Relaxed surfaces of Pr5CsIr3Ru9Si10Bi2 (Pmm2)

Miller indices refer to the conventional cell with roughly a = 4.2 Å, b = 4.2 Å, c = 33.2 Å. A slab's termination, or an adsorbate's site, needn't be the most stable one. Unless it was free, the lattice is the bulk crystal's, which may come from another functional.

A (001) slab (4 Bi, 2 Cs, 6 Ir, 10 Pr, 18 Ru and 20 Si atoms), relaxed in r2SCAN with the first 54 atoms held:
60
Lattice="5.9183 0 0 0.002 5.9183 0 0 0 49.6567" pbc="T T F"
Ru 1.48 1.48 12.412
Ru 4.439 1.48 12.416
Ru 1.481 4.439 12.416
Ru 4.44 4.439 12.412
Si 2.959 0 13.501
Si 0.001 2.959 13.501
Pr 0 0 14.836
Pr 2.96 2.959 14.836
Si 2.959 0 16.189
Si 0.001 2.959 16.189
Ru 1.48 1.48 17.358
Ir 4.439 1.48 17.355
Ir 1.481 4.439 17.355
Ru 4.44 4.439 17.358
Si 0 0 18.511
Si 2.96 2.959 18.511
Pr 2.959 0 19.881
Pr 0.001 2.959 19.881
Si 0 0 21.223
Si 2.96 2.959 21.223
Ru 1.48 1.48 22.334
Ru 4.439 1.48 22.335
Ru 1.481 4.439 22.335
Ru 4.44 4.439 22.334
Si 2.959 0 23.453
Si 0.001 2.959 23.453
Pr 0 0 24.797
Pr 2.96 2.959 24.797
Si 2.959 0 26.142
Si 0.001 2.959 26.142
Ru 1.48 1.48 27.31
Ir 4.439 1.48 27.311
Ir 1.481 4.439 27.311
Ru 4.44 4.439 27.31
Si 0 0 28.474
Si 2.96 2.959 28.474
Pr 2.959 0 29.798
Pr 0.001 2.959 29.798
Si 0 0 31.141
Si 2.96 2.959 31.141
Ir 1.48 1.48 32.299
Ru 4.439 1.48 32.298
Ru 1.481 4.439 32.298
Ir 4.44 4.439 32.299
Si 2.959 0 33.469
Si 0.001 2.959 33.469
Pr 0 0 34.82
Pr 2.96 2.959 34.82
Si 2.959 0 36.156
Si 0.001 2.959 36.156
Ru 1.48 1.48 37.245
Ru 4.439 1.48 37.243
Ru 1.481 4.439 37.243
Ru 4.44 4.439 37.245
Cs 0.001 2.959 8.485
Bi 0 0 10.719
Bi 2.96 2.959 10.719
Bi 0 0 38.94
Bi 2.96 2.959 38.94
Cs 2.959 0 41.17

A (115) slab (8 Bi, 4 Cs, 12 Ir, 20 Pr, 36 Ru and 40 Si atoms), relaxed in r2SCAN with the first 50 atoms held:
120
Lattice="5.9183 0 0 -2.9542 36.4177 0 0 0 27.5922" pbc="T T F"
Ru 1.476 7.167 11.745
Ru 4.435 7.165 11.745
Ir -1.481 21.803 11.776
Ru 1.478 21.807 11.778
Si 2.958 25.939 11.996
Pr -0.004 4.35 12.112
Cs -0.003 11.626 12.109
Pr -0.002 18.901 12.105
Si 0 33.767 12.238
Ru 1.475 1.445 12.44
Ir 4.434 1.446 12.44
Ru 1.477 16.088 12.474
Ru 4.436 16.085 12.472
Si 2.955 5.571 12.655
Si 2.957 20.138 12.655
Pr 2.959 34.977 12.776
Si -0.001 27.977 12.902
Bi 2.956 13.943 13.139
Ru -1.48 32.102 13.117
Ir 1.479 32.103 13.117
Si 0 36.204 13.321
Pr 2.958 29.205 13.448
Si -0.002 22.258 13.598
Bi -0.004 8.108 13.783
Ru -1.481 26.354 13.8
Ru 1.478 26.354 13.799
Si -0.001 30.434 13.994
Pr 2.957 23.511 14.155
Si -0.005 1.913 14.267
Si -0.003 16.479 14.267
Ru 1.475 5.963 14.449
Ru 4.434 5.965 14.449
Ru -1.482 20.604 14.482
Ir 1.477 20.601 14.48
Si -0.002 24.737 14.7
Pr 2.954 3.148 14.816
Cs 2.955 10.424 14.813
Pr 2.956 17.699 14.809
Si 2.958 32.565 14.942
Ir 1.474 0.244 15.144
Ru 4.433 0.242 15.143
Ru 1.476 14.882 15.176
Ru 4.435 14.886 15.178
Si -0.005 4.368 15.359
Si -0.003 18.935 15.359
Pr -0.001 33.775 15.48
Si 2.957 26.774 15.606
Bi -0.004 12.741 15.843
Ir -1.481 30.901 15.821
Ru 1.478 30.9 15.821
Bi 0.001 9.861 7.939
Si -0.035 24.711 8.345
Cs 2.96 12.617 8.53
Ru -1.489 28.67 8.491
Ru 1.478 28.666 8.488
Pr 2.951 26.092 8.668
Si -0.03 4.266 8.979
Si -0.002 18.951 9.04
Ru 1.717 8.24 9.134
Ru 4.202 8.245 9.133
Ru -1.519 23.125 9.203
Ir 1.478 23.162 9.222
Pr 2.957 5.453 9.335
Pr 2.944 20.231 9.345
Si -0.004 27.088 9.309
Si 2.919 34.99 9.644
Ru 1.625 17.47 9.809
Ru 4.291 17.475 9.809
Ir 1.453 2.708 9.873
Ru 4.427 2.678 9.855
Si -0.002 6.729 9.947
Si -0.003 21.428 9.911
Pr -0.018 36.216 9.975
Si 2.951 29.195 10.197
Bi -0.003 15.338 10.32
Pr -0.016 30.403 10.476
Ir -1.508 33.427 10.525
Ru 1.475 33.39 10.511
Si -0.006 0.988 10.593
Si 2.96 23.511 10.981
Ru -1.487 27.573 11.111
Ru 1.483 27.57 11.111
Bi 2.958 9.366 11.208
Si 2.959 31.69 11.252
Pr -0.012 24.703 11.459
Si 2.959 3.127 11.599
Si 2.957 17.76 11.705
Si 2.958 34.964 15.96
Pr -0.007 28.064 16.086
Si 2.953 21.067 16.33
Bi 2.952 6.736 16.602
Ru -1.482 25.117 16.553
Ru 1.477 25.119 16.554
Si 2.96 29.231 16.671
Pr -0.019 22.26 16.939
Si 2.956 0.642 17.004
Si 2.956 15.349 16.971
Ir -1.51 19.36 17.068
Ru 1.467 19.393 17.086
Ru 1.369 4.599 17.186
Ru 4.541 4.603 17.186
Si 2.951 23.458 17.216
Pr -0.018 1.835 17.594
Pr -0.005 16.626 17.594
Si -0.006 31.372 17.681
Ir 1.463 35.314 17.708
Ru -1.498 35.352 17.721
Si 2.954 3.073 17.9
Ru 1.249 13.894 17.875
Ru 4.663 13.897 17.874
Si 2.925 17.797 17.944
Si -0.002 25.824 18.211
Pr 2.939 32.483 18.297
Ir 1.453 29.639 18.391
Ru -1.487 29.668 18.41
Cs -0.001 9.642 18.559
Si -0.041 33.763 18.589
Pr 2.954 26.886 18.776
Bi 2.957 12.35 19.162
Si -0.027 28.038 19.231

A (112) slab (8 Bi, 4 Cs, 12 Ir, 20 Pr, 36 Ru and 40 Si atoms), relaxed in r2SCAN with the first 51 atoms held:
120
Lattice="5.9183 0 0 0.002 33.7989 0 0 0 29.8686" pbc="T T F"
Si 5.916 28.208 12.455
Bi 2.956 12.363 12.643
Si 2.957 30.403 12.846
Ir 1.476 5.574 12.938
Ru 4.435 5.572 12.938
Cs 5.915 14.858 13.087
Pr 5.916 31.727 13.081
Ir 1.477 24.14 13.235
Ru 4.436 24.144 13.235
Si 2.957 33.051 13.317
Bi 2.956 17.355 13.531
Si 5.914 1.548 13.725
Ru 1.476 10.442 13.804
Ru 4.435 10.441 13.804
Pr 2.955 2.852 13.957
Si 5.915 20.088 14.017
Ru 1.477 29.044 14.107
Ru 4.436 29.043 14.107
Si 5.914 4.174 14.192
Pr 2.956 21.402 14.251
Si 5.915 22.734 14.488
Si 2.955 6.466 14.6
Pr 5.914 7.796 14.836
Si 2.956 25.019 14.894
Ir 1.475 0.144 14.978
Ru 4.434 0.143 14.978
Si 2.955 9.111 15.07
Pr 5.915 26.369 15.134
Ru 1.476 18.756 15.283
Ru 4.435 18.76 15.283
Si 2.956 27.69 15.369
Bi 5.914 11.845 15.556
Si 5.915 29.885 15.759
Ru 1.475 5.054 15.851
Ir 4.434 5.055 15.852
Cs 2.955 14.34 16
Pr 2.956 31.209 15.995
Ru 1.476 23.626 16.149
Ir 4.435 23.622 16.148
Si 5.915 32.533 16.23
Bi 5.914 16.837 16.444
Si 2.954 1.03 16.639
Ru 1.475 9.923 16.717
Ru 4.434 9.924 16.718
Pr 5.913 2.334 16.87
Si 2.955 19.57 16.93
Ru 1.476 28.525 17.02
Ru 4.435 28.526 17.02
Si 2.954 3.656 17.106
Pr 5.914 20.884 17.164
Si 2.955 22.216 17.401
Si 5.904 21.184 8.384
Ru 1.479 30.041 8.401
Ru 4.433 30.039 8.399
Pr 2.941 22.476 8.551
Si 0.008 23.627 8.882
Pr 5.918 27.553 9.227
Bi 0.004 12.025 9.327
Cs 2.96 14.885 9.342
Si 2.939 26.166 9.296
Ru 1.627 19.91 9.468
Ru 4.266 19.912 9.466
Si 2.958 28.69 9.566
Si 5.912 30.939 9.937
Pr 2.952 32.133 10.047
Ru 1.475 24.691 10.331
Ir 4.435 24.693 10.328
Bi 5.906 17.948 10.457
Si 0.014 33.424 10.527
Ru 1.702 10.792 10.928
Ru 4.223 10.798 10.932
Si 2.939 2.172 11.024
Pr 5.914 3.346 11.116
Si 2.947 20.695 11.214
Ru 1.475 29.566 11.202
Ru 4.438 29.565 11.202
Si 2.97 4.486 11.441
Pr 5.906 21.836 11.409
Si 2.957 23.266 11.599
Si 5.897 7.044 11.906
Pr 2.964 8.233 11.908
Ru 1.467 0.642 12.026
Ir 4.439 0.641 12.025
Si 5.915 25.583 12
Si 0.001 9.608 12.154
Ru 1.468 19.255 12.333
Ru 4.435 19.261 12.334
Pr 2.959 26.915 12.313
Si 5.913 5.94 17.483
Pr 2.956 7.318 17.726
Si 5.887 24.594 17.78
Si 5.911 8.483 17.86
Ru 1.485 33.432 17.853
Ir 4.434 33.435 17.852
Pr 2.939 25.73 18.14
Si 5.911 27.073 18.103
Ru 1.264 18.367 18.169
Ru 4.649 18.368 18.166
Si 2.96 29.526 18.533
Bi 2.952 11.186 18.632
Ir 1.472 4.534 18.718
Ru 4.428 4.536 18.722
Ir 1.443 23.188 18.871
Ru 4.428 23.199 18.907
Pr 0.01 30.779 18.981
Si 2.981 31.975 19.094
Si 5.902 0.536 19.509
Ru 1.32 9.235 19.62
Ru 4.583 9.236 19.619
Cs 5.915 14.206 19.724
Bi 2.958 17.096 19.734
Pr 2.954 1.766 19.985
Si 0.006 3.109 19.959
Si 2.929 5.446 20.389
Ir 1.486 32.932 20.587
Ru 4.452 32.915 20.619
Pr 5.901 6.588 20.712
Si 2.949 7.971 20.711
Ru 1.468 4.024 21.491
Ir 4.413 4.021 21.459

A (114) slab (8 Bi, 4 Cs, 12 Ir, 20 Pr, 36 Ru and 40 Si atoms), relaxed in r2SCAN with the first 51 atoms held:
120
Lattice="5.9183 0 0 0.004 35.3191 0 0 0 29.0875" pbc="T T F"
Bi 2.956 10.344 12.246
Si 5.914 2.011 12.423
Pr 5.916 19.985 12.535
Ir 1.479 33.226 12.533
Ru 4.438 33.225 12.533
Si 5.917 29.095 12.634
Si 2.957 21.26 12.988
Ru 1.476 8.257 13.074
Ru 4.435 8.256 13.074
Cs 5.915 12.731 13.095
Ru 1.477 17.209 13.118
Ru 4.436 17.205 13.116
Pr 2.958 30.362 13.085
Si 2.955 4.204 13.203
Si 5.917 31.628 13.536
Pr 5.914 5.477 13.656
Ru 1.478 27.545 13.654
Ru 4.437 27.546 13.654
Si 5.916 23.447 13.766
Bi 2.956 15.121 13.945
Si 2.955 6.736 14.103
Ru 1.475 2.605 14.205
Ir 4.434 2.606 14.205
Pr 2.957 24.738 14.225
Si 2.958 33.826 14.317
Si 5.916 26.002 14.675
Ir 1.477 21.862 14.773
Ru 4.436 21.865 14.774
Pr 5.917 35.073 14.761
Si 5.915 17.736 14.875
Bi 5.914 9.352 15.034
Si 2.954 1.019 15.211
Pr 2.956 18.993 15.323
Ru 1.478 32.233 15.321
Ir 4.437 32.234 15.321
Si 2.957 28.103 15.422
Si 5.915 20.268 15.776
Ru 1.475 7.264 15.862
Ru 4.434 7.266 15.862
Cs 2.955 11.74 15.883
Ru 1.476 16.213 15.904
Ru 4.435 16.217 15.906
Pr 5.916 29.37 15.873
Si 5.913 3.212 15.991
Si 2.957 30.637 16.324
Pr 2.954 4.485 16.444
Ru 1.477 26.554 16.442
Ru 4.436 26.554 16.442
Si 2.956 22.455 16.554
Bi 5.914 14.129 16.733
Si 5.913 5.744 16.891
Si 5.888 25.432 8.353
Pr 2.956 26.65 8.748
Bi 0.001 10.485 8.912
Si 5.915 27.735 9.206
Cs 2.96 13.248 9.321
Ir 1.465 23.933 9.335
Ru 4.409 23.897 9.318
Si 5.91 19.749 9.484
Pr 2.94 21.065 9.673
Si 2.953 30.192 10.065
Si 5.915 22.257 10.161
Ru 1.707 9.035 10.309
Ru 4.211 9.04 10.309
Ru 1.626 18.344 10.362
Ru 4.284 18.341 10.362
Pr 5.906 31.324 10.373
Si 5.888 5.134 10.531
Pr 2.957 6.336 10.797
Ru 1.474 28.54 10.807
Ru 4.438 28.539 10.809
Si 2.969 32.425 10.867
Bi 5.917 16.26 11.042
Si 2.958 24.437 11.042
Si 5.917 7.657 11.321
Ir 1.45 3.647 11.532
Ru 4.431 3.616 11.52
Pr 5.908 25.671 11.501
Si 5.895 34.858 11.72
Pr 2.939 0.779 11.865
Si 2.956 27 11.88
Ru 1.47 22.827 11.99
Ir 4.448 22.825 11.987
Si 2.956 18.811 12.223
Ir 1.481 1.629 16.99
Ru 4.429 1.63 16.989
Si 5.915 32.834 17.09
Pr 5.902 23.79 17.277
Ir 4.408 20.815 17.443
Ru 1.469 20.852 17.459
Si 2.953 25.008 17.472
Pr 2.954 34.104 17.53
Si 2.956 16.82 17.658
Bi 2.953 8.214 17.941
Si 5.919 35.314 17.919
Ir 1.476 31.253 18.065
Ru 4.435 31.253 18.067
Pr 5.913 18.139 18.187
Si 5.917 27.14 18.21
Si 2.924 19.332 18.443
Ru 1.361 6.14 18.698
Ru 4.547 6.14 18.697
Ru 1.25 15.434 18.668
Ru 4.662 15.437 18.668
Si 2.952 2.16 18.821
Pr 2.96 28.285 18.831
Ru 1.484 25.637 19.141
Ru 4.426 25.637 19.141
Si 0.015 29.644 19.074
Pr 5.901 3.423 19.286
Si 2.951 4.683 19.536
Ir 4.434 0.484 19.644
Ru 1.434 0.522 19.661
Cs 5.916 11.221 19.673
Si 2.934 31.909 19.85
Bi 2.957 13.986 20.062
Pr 5.907 32.951 20.385
Si 2.92 34.321 20.635
Ru 1.475 30.344 20.729
Ir 4.424 30.348 20.694

A (114) slab (8 Bi, 4 Cs, 12 Ir, 20 Pr, 36 Ru and 40 Si atoms), relaxed in r2SCAN with the first 52 atoms held:
120
Lattice="5.9183 0 0 0.004 35.3191 0 0 0 28.9768" pbc="T T F"
Si 2.957 18.727 12.087
Bi 2.956 10.344 12.246
Si 5.914 2.011 12.423
Pr 5.916 19.985 12.535
Ir 1.479 33.226 12.533
Ru 4.438 33.225 12.533
Si 5.917 29.095 12.634
Si 2.957 21.26 12.988
Ru 1.476 8.257 13.074
Ru 4.435 8.256 13.074
Cs 5.915 12.731 13.095
Ru 1.477 17.209 13.118
Ru 4.436 17.205 13.116
Pr 2.958 30.362 13.085
Si 2.955 4.204 13.203
Si 5.917 31.628 13.536
Pr 5.914 5.477 13.656
Ru 1.478 27.545 13.654
Ru 4.437 27.546 13.654
Si 5.916 23.447 13.766
Bi 2.956 15.121 13.945
Si 2.955 6.736 14.103
Ru 1.475 2.605 14.205
Ir 4.434 2.606 14.205
Pr 2.957 24.738 14.225
Si 2.958 33.826 14.317
Si 5.916 26.002 14.675
Ir 1.477 21.862 14.773
Ru 4.436 21.865 14.774
Pr 5.917 35.073 14.761
Si 5.915 17.736 14.875
Bi 5.914 9.352 15.034
Si 2.954 1.019 15.211
Pr 2.956 18.993 15.323
Ru 1.478 32.233 15.321
Ir 4.437 32.234 15.321
Si 2.957 28.103 15.422
Si 5.915 20.268 15.776
Ru 1.475 7.264 15.862
Ru 4.434 7.266 15.862
Cs 2.955 11.74 15.883
Ru 1.476 16.213 15.904
Ru 4.435 16.217 15.906
Pr 5.916 29.37 15.873
Si 5.913 3.212 15.991
Si 2.957 30.637 16.324
Pr 2.954 4.485 16.444
Ru 1.477 26.554 16.442
Ru 4.436 26.554 16.442
Si 2.956 22.455 16.554
Bi 5.914 14.129 16.733
Si 5.913 5.744 16.891
Si 5.887 25.436 8.379
Pr 2.957 26.654 8.745
Bi 5.917 10.478 8.906
Si 5.915 27.732 9.204
Cs 2.959 13.244 9.309
Ir 1.471 23.924 9.333
Ru 4.407 23.887 9.317
Si 5.912 19.759 9.463
Pr 2.942 21.045 9.677
Ru 1.448 34.13 9.875
Ir 4.444 34.125 9.908
Si 2.955 30.171 10.03
Si 5.917 22.25 10.163
Ru 1.705 9.035 10.31
Ru 4.21 9.039 10.309
Ru 1.596 18.304 10.285
Ru 4.318 18.303 10.285
Pr 5.905 31.461 10.254
Si 5.886 5.141 10.531
Si 2.935 32.571 10.744
Pr 2.955 6.335 10.79
Ru 1.472 28.561 10.811
Ru 4.442 28.561 10.814
Bi 5.917 16.238 11.045
Si 2.959 24.441 11.04
Si 5.916 7.656 11.321
Ru 4.435 3.622 11.523
Ir 1.446 3.655 11.535
Pr 5.911 25.667 11.505
Si 0.009 34.835 11.554
Pr 2.94 0.744 11.7
Si 2.955 27.013 11.873
Ru 1.471 22.829 11.99
Ir 4.449 22.825 11.986
Ir 1.484 1.643 16.991
Ru 4.42 1.646 16.99
Si 5.915 32.822 17.107
Pr 5.902 23.783 17.277
Ir 4.407 20.813 17.444
Ru 1.47 20.849 17.457
Si 2.952 25.003 17.459
Pr 2.942 34.132 17.482
Si 2.956 16.819 17.658
Si 5.907 0.038 17.949
Bi 2.953 8.238 17.936
Ir 1.478 31.222 18.128
Ru 4.434 31.226 18.125
Pr 5.914 18.138 18.187
Si 5.919 27.158 18.212
Si 2.924 19.33 18.444
Ru 1.347 6.177 18.697
Ru 4.554 6.171 18.694
Ru 1.25 15.433 18.668
Ru 4.662 15.436 18.668
Pr 2.96 28.238 18.727
Si 2.947 2.23 18.819
Si 5.897 29.6 18.93
Ru 1.487 25.644 19.135
Ru 4.426 25.643 19.132
Pr 5.892 3.412 19.3
Si 2.944 4.718 19.508
Ir 4.409 0.55 19.648
Cs 5.916 11.198 19.648
Ru 1.442 0.589 19.666
Si 2.966 32.055 19.77
Bi 2.956 13.981 20.06
Pr 5.901 33.143 20.25
Si 2.915 34.33 20.567

A (115) slab (8 Bi, 4 Cs, 12 Ir, 20 Pr, 36 Ru and 40 Si atoms), relaxed in r2SCAN with the first 48 atoms held:
120
Lattice="5.9183 0 0 -2.9542 36.4177 0 0 0 27.0688" pbc="T T F"
Pr 0.003 29.522 11.6
Si 2.959 7.924 11.713
Si 2.961 22.49 11.712
Ru 1.48 11.976 11.895
Ru 4.439 11.974 11.894
Ir -1.477 26.612 11.926
Ru 1.482 26.616 11.927
Si 2.962 30.748 12.146
Pr 0 9.159 12.262
Cs 0.001 16.435 12.258
Pr 0.002 23.71 12.255
Si 2.958 2.158 12.388
Ru 1.479 6.254 12.589
Ir 4.438 6.255 12.59
Ru -1.478 20.894 12.622
Ru 1.481 20.897 12.623
Si 2.959 10.38 12.805
Si 2.961 24.947 12.805
Pr -0.001 3.368 12.926
Si 0.003 32.786 13.051
Ru 1.478 0.494 13.267
Ir 4.437 0.495 13.267
Bi 2.96 18.752 13.289
Si 2.958 4.595 13.471
Pr 2.962 34.014 13.598
Si 0.002 27.067 13.748
Bi 0 12.917 13.933
Ru -1.477 31.163 13.949
Ru 1.482 31.163 13.949
Si 0.003 35.243 14.144
Pr 2.961 28.319 14.304
Si -0.001 6.722 14.417
Si 0.001 21.288 14.416
Ru 1.479 10.772 14.598
Ru 4.438 10.773 14.599
Ru -1.478 25.413 14.631
Ir 1.481 25.41 14.63
Si 0.002 29.546 14.85
Pr 2.958 7.957 14.966
Cs 2.959 15.233 14.962
Pr 2.96 22.508 14.959
Si -0.002 0.956 15.092
Ir 1.478 5.053 15.294
Ru 4.437 5.051 15.293
Ru -1.479 19.695 15.327
Ru 1.48 19.691 15.326
Si -0.001 9.177 15.508
Si 0.001 23.744 15.508
Bi 0.003 14.659 8.078
Pr 2.949 36.312 8.395
Si -0.029 29.509 8.482
Cs 2.962 17.409 8.674
Ru -1.38 33.598 8.663
Ru 1.387 33.585 8.656
Si 2.967 1.094 8.805
Pr 2.955 30.899 8.796
Si -0.028 9.074 9.124
Si 0 23.796 9.161
Ru 1.721 13.047 9.281
Ru 4.204 13.05 9.282
Ru -1.513 27.934 9.348
Ir 1.486 27.97 9.365
Pr 2.958 10.255 9.49
Pr 2.947 25.026 9.482
Si 0.002 31.868 9.477
Si -0.025 3.392 9.87
Ru -1.582 22.271 9.885
Ru 1.584 22.269 9.887
Ir 1.447 7.506 10.006
Ru 4.44 7.476 9.99
Pr 2.941 4.643 10.127
Si 0.003 11.537 10.096
Si 0.003 26.241 10.061
Si 2.959 33.978 10.332
Ir 1.484 1.703 10.524
Ru 4.427 1.697 10.526
Bi 0 20.136 10.469
Si -0.003 5.785 10.743
Pr -0.007 35.131 10.837
Si 2.966 28.322 11.124
Ru -1.486 32.358 11.251
Ru 1.493 32.358 11.251
Bi 2.961 14.175 11.354
Si 0 0.028 11.454
Pr 2.951 2.193 15.62
Si 2.962 31.576 15.8
Bi 0 17.491 15.863
Ir -1.48 35.735 15.93
Ru 1.486 35.737 15.932
Si -0.001 3.359 16.098
Pr 0.008 32.884 16.435
Si 2.956 25.842 16.486
Bi 2.956 11.555 16.745
Ru -1.502 29.865 16.667
Ru 1.506 29.87 16.667
Si 2.978 34.047 16.809
Si 2.959 20.122 17.127
Pr -0.018 27.016 17.085
Si 2.955 5.453 17.157
Ir -1.511 24.133 17.218
Ru 1.476 24.168 17.236
Ru 1.361 9.432 17.345
Ru 4.555 9.433 17.344
Si 2.953 28.211 17.387
Pr -0.015 6.675 17.715
Pr -0.001 21.395 17.741
Si -0.018 36.256 17.76
Ir 4.434 3.72 17.854
Ru 1.439 3.757 17.874
Ru -1.244 18.61 17.937
Ru 1.246 18.605 17.938
Si 2.955 7.916 18.061
Si 2.928 22.568 18.099
Si 0.001 30.335 18.296
Pr -0.008 0.828 18.388
Ru -1.467 34.613 18.51
Ir 1.478 34.639 18.486
Cs 0.002 14.239 18.554
Si 2.92 2.167 18.728
Bi 2.961 16.998 19.144

A (113) slab (8 Bi, 4 Cs, 12 Ir, 20 Pr, 36 Ru and 40 Si atoms), relaxed in r2SCAN with the first 53 atoms held:
120
Lattice="5.9183 0 0 -2.9562 34.4405 0 0 0 29.9413" pbc="T T F"
Pr 2.956 7.397 12.394
Si 2.957 19.714 12.617
Si -0.003 8.687 12.738
Pr 2.958 31.391 12.67
Pr -0.002 21.003 12.961
Si -0.001 32.689 13.016
Ir 1.476 4.58 13.174
Ru 4.435 4.579 13.173
Si 2.957 22.311 13.31
Bi 2.956 11.37 13.454
Ru -1.481 28.63 13.465
Ru 1.478 28.629 13.464
Si -0.004 0.502 13.617
Ru -1.482 18.279 13.766
Ru 1.477 18.283 13.767
Si -0.002 24.553 13.908
Pr 2.955 1.782 13.959
Cs -0.003 13.819 14.107
Si -0.004 3.079 14.305
Pr 2.957 25.877 14.262
Ru 1.476 9.358 14.448
Ru 4.435 9.356 14.448
Si -0.002 27.174 14.607
Ir -1.481 33.438 14.747
Ru 1.478 33.437 14.747
Bi 2.956 16.269 14.761
Si 2.955 5.328 14.905
Ru -1.482 23.059 15.041
Ir 1.477 23.055 15.04
Si 2.957 29.329 15.182
Pr -0.004 6.634 15.253
Si -0.003 18.951 15.476
Pr -0.002 30.628 15.529
Si 2.955 7.925 15.597
Pr 2.956 20.241 15.82
Si 2.957 31.927 15.875
Ru 1.475 3.816 16.033
Ir 4.434 3.817 16.033
Si -0.003 21.548 16.169
Bi -0.004 10.607 16.313
Ru -1.482 27.867 16.324
Ru 1.477 27.867 16.324
Si -0.002 34.18 16.477
Ru -1.483 17.52 16.626
Ru 1.476 17.517 16.625
Pr -0.005 1.019 16.818
Si 2.956 23.791 16.767
Cs 2.955 13.056 16.966
Pr -0.003 25.115 17.121
Si 2.954 2.316 17.164
Ru 1.475 8.594 17.307
Ru 4.434 8.595 17.308
Si 2.956 26.411 17.467
Si -0.031 26.099 8.372
Pr 2.956 27.336 8.639
Si -0.003 28.461 9.003
Ru 4.412 0.492 9.22
Ir 1.481 0.487 9.252
Ru -1.511 24.635 9.439
Ir 1.469 24.674 9.452
Si 2.956 30.963 9.629
Pr -0.014 32.284 9.759
Si -0.007 20.534 9.914
Pr 2.942 21.83 10.027
Bi 0.001 11.327 10.099
Si 2.935 33.416 10.173
Cs 2.96 14.167 10.356
Si -0.002 23.072 10.414
Ru -1.48 29.413 10.537
Ru 1.475 29.415 10.535
Si 2.966 1.305 10.845
Ru -1.599 19.15 10.855
Ru 1.594 19.152 10.855
Pr -0.004 2.491 10.976
Si 2.959 25.324 11.111
Pr -0.008 26.59 11.47
Si 2.966 3.682 11.567
Ru 1.693 9.976 11.605
Ru 4.225 9.981 11.607
Si 2.955 27.962 11.73
Bi -0.001 17.15 11.78
Ru -1.488 34.181 11.924
Ir 1.481 34.184 11.927
Ir -1.469 23.792 12.186
Ru 1.47 23.794 12.189
Si -0.021 6.131 12.26
Si -0.004 30.103 12.289
Bi -0.004 15.432 17.5
Ru -1.484 32.664 17.627
Ir 1.479 32.662 17.63
Si -0.005 4.577 17.727
Ir -1.514 22.214 17.786
Ru 1.469 22.257 17.801
Si 0.001 28.623 18.034
Pr 2.955 5.9 18.093
Si -0.007 7.063 18.318
Si 2.955 18.237 18.333
Pr 2.962 29.717 18.48
Si -0.018 31.104 18.559
Pr -0.007 19.589 18.738
Ir 1.467 3.069 18.84
Ru 4.434 3.067 18.844
Si 2.921 20.814 18.904
Ru -1.458 27.151 19.056
Ru 1.458 27.153 19.058
Si 2.969 33.549 19.235
Bi 2.953 9.69 19.318
Ru -1.248 16.866 19.371
Ru 1.24 16.863 19.372
Pr 2.954 0.306 19.794
Si 0.008 1.508 19.93
Ru 1.319 7.663 20.138
Ru 4.586 7.666 20.138
Si 2.933 3.814 20.584
Cs -0.004 12.596 20.632
Bi 2.956 15.441 20.792
Pr -0.016 4.947 21
Si 2.951 6.317 21.122
Ru 1.463 2.297 21.547
Ir 4.431 2.303 21.519
